Relaxed crystal structures

GaO(OH) (Pmn21), relaxed in HSE06+D3:
{"group": "Pmn2_1", "cell": {"a": 2.942, "b": 4.316, "c": 4.872}, "sites": [["Ga", "2a", 0, 0.2227, 0], ["O", "2a", 0, 0.0077, 0.3482], ["O", "2a", 0, 0.4967, 0.6418], ["H", "2a", 0, 0.3091, 0.518]]}

LiGaO2 (R-3m), relaxed in HSE06+D3:
{"group": "R-3m", "cell": {"a": 2.88, "c": 14.143}, "sites": [["Li", "3a", 0, 0, 0], ["Ga", "3b", 0, 0, 0.5], ["O", "6c", 0, 0, 0.2425]]}

CsGaS2 (C2/c), relaxed in HSE06+D3:
{"group": "C2/c", "cell": {"a": 7.316, "b": 11.925, "c": 5.865, "beta": 113.47}, "sites": [["Cs", "4e", 0, 0.1443, 0.25], ["Ga", "4e", 0, 0.5042, 0.25], ["S", "8f", 0.1845, 0.3971, 0.0977]]}

Ga3AlN4 (Pm), relaxed in HSE06+D3:
{"group": "Pm", "cell": {"a": 5.093, "b": 3.141, "c": 5.438, "beta": 90.03}, "sites": [["Ga", "1a", 0, 0, 0], ["Ga", "1a", 0.4997, 0, 0.6651], ["Ga", "1b", 0.0002, 0.5, 0.4962], ["Al", "1b", 0.4988, 0.5, 0.1641], ["N", "1a", 0.3824, 0, 0.0053], ["N", "1a", 0.8798, 0, 0.6652], ["N", "1b", 0.3805, 0.5, 0.4908], ["N", "1b", 0.8681, 0.5, 0.1641]]}

GaN (P63mc), relaxed in HSE06+D3:
{"group": "P6_3mc", "cell": {"a": 3.162, "c": 5.139}, "sites": [["Ga", "2b", "1/3", "2/3", 0], ["N", "2b", "1/3", "2/3", 0.3772]]}

GaAlP2 (P-4m2), relaxed in HSE06+D3:
{"group": "P-4m2", "cell": {"a": 3.828, "c": 5.407}, "sites": [["Ga", "1a", 0, 0, 0], ["Al", "1c", 0.5, 0.5, 0.5], ["P", "2g", 0, 0.5, 0.2507]]}

ZnGaPS (R3m), relaxed in HSE06+D3:
{"group": "R3m", "cell": {"a": 3.804, "c": 18.694}, "sites": [["Zn", "3a", 0, 0, 0], ["Ga", "3a", 0, 0, 0.4977], ["P", "3a", 0, 0, 0.1247], ["S", "3a", 0, 0, 0.6221]]}

ZnGaPS (R3m), relaxed in HSE06+D3:
{"group": "R3m", "cell": {"a": 3.854, "c": 18.561}, "sites": [["Zn", "3a", 0, 0, 0], ["Ga", "3a", 0, 0, 0.5208], ["S", "3a", 0, 0, 0.1353], ["P", "3a", 0, 0, 0.6412]]}

ZnGaPS (Pmm2), relaxed in HSE06+D3:
{"group": "Pmm2", "cell": {"a": 3.809, "b": 3.841, "c": 5.364}, "sites": [["Zn", "1a", 0, 0, 0], ["P", "1b", 0, 0.5, 0.2373], ["Ga", "1d", 0.5, 0.5, 0.4756], ["S", "1c", 0.5, 0, 0.7341]]}
